Relaxed structures: In0.125Ga0.875As0.125Sb0.875/In0.0625Al0.9375As on In0.55Ga0.45As(001)

Each layer is strained to the substrate's lattice, and an alloy is one quasirandom cell.

A superlattice of the two layers (Al22As27Ga21In5Sb21), relaxed in r2SCAN:
96
Lattice="8.3297 0 0 0 8.3297 0 0 0 35.3759" pbc="T T T"
Ga 0 4.158 0.747
In 0.078 0.009 0.831
Ga 4.162 4.157 0.827
Ga 4.095 0.008 0.872
As 2.164 0.019 2.406
Sb 2.059 4.148 2.352
Sb 6.269 4.157 2.367
Sb 6.177 0.006 2.451
Ga 2.096 6.332 3.809
Ga 2.084 1.999 3.881
Ga 6.257 2.103 3.983
Ga 6.245 6.225 3.958
Sb 0.054 6.266 5.444
Sb 0.03 2.062 5.538
Sb 4.143 2.081 5.498
Sb 4.118 6.248 5.452
Ga 4.119 4.183 7.028
Ga 4.139 8.31 7.044
Ga 0.049 4.211 7.063
Ga 0.026 8.28 7.094
Sb 6.219 4.274 8.563
Sb 6.225 8.22 8.587
Sb 2.116 4.191 8.676
Sb 2.104 8.307 8.683
Ga 2.105 2.091 10.209
In 6.235 2.081 10.217
Ga 2.186 6.244 10.301
Ga 6.127 6.25 10.299
Sb 8.328 6.199 11.746
Sb 0.102 2.145 11.845
As 4.144 6.277 11.814
Sb 4.071 2.051 11.902
Ga 4.147 4.283 13.266
Ga 0.02 4.205 13.405
Ga 4.075 8.215 13.408
In 0.109 8.302 13.522
Sb 2.135 4.211 14.923
Sb 6.2 4.19 14.887
As 2.218 8.284 15.045
Sb 6.136 8.301 15.027
Ga 2.162 2.02 16.409
Ga 6.174 2.122 16.494
Ga 2.142 6.307 16.499
Ga 6.205 6.202 16.552
Sb 0.024 2.159 17.931
Sb 0.022 6.173 18.011
Sb 4.143 2.084 18.126
Sb 4.157 6.243 18.16
Al 4.169 0.007 19.745
In 8.322 0.025 19.672
Al 0.024 4.144 19.671
Al 4.143 4.154 19.741
As 2.066 4.155 21.103
As 6.264 4.154 21.062
As 2.159 0.006 21.167
As 6.168 0.008 21.174
Al 2.089 2.09 22.492
Al 6.241 2.101 22.482
Al 2.086 6.237 22.477
Al 6.243 6.227 22.465
As 4.167 2.095 23.845
As 8.327 2.083 23.834
As 4.167 6.233 23.831
As 8.327 6.245 23.825
Al 4.164 4.167 25.19
Al 8.329 4.166 25.193
Al 4.166 8.326 25.189
Al 8.326 8.327 25.192
As 2.092 4.166 26.539
As 6.235 4.166 26.538
As 2.08 8.328 26.555
As 6.248 8.328 26.556
Al 2.093 2.094 27.905
Al 6.233 2.093 27.902
Al 2.093 6.235 27.906
Al 6.234 6.236 27.904
As 8.325 2.177 29.219
As 8.326 6.152 29.221
As 4.165 2.074 29.286
As 4.165 6.254 29.285
Al 4.169 4.166 30.636
In 8.327 0 30.685
Al 8.321 4.165 30.675
Al 4.162 8.328 30.67
As 2.105 4.167 32.006
As 6.219 4.167 32.039
As 2.186 8.328 32.134
As 6.138 8.327 32.136
Al 2.119 2.119 33.41
Al 6.202 2.1 33.434
Al 2.115 6.211 33.417
Al 6.204 6.229 33.444
As 0.006 2.16 34.69
As 0.008 6.172 34.705
As 4.148 2.087 34.836
As 4.145 6.243 34.85
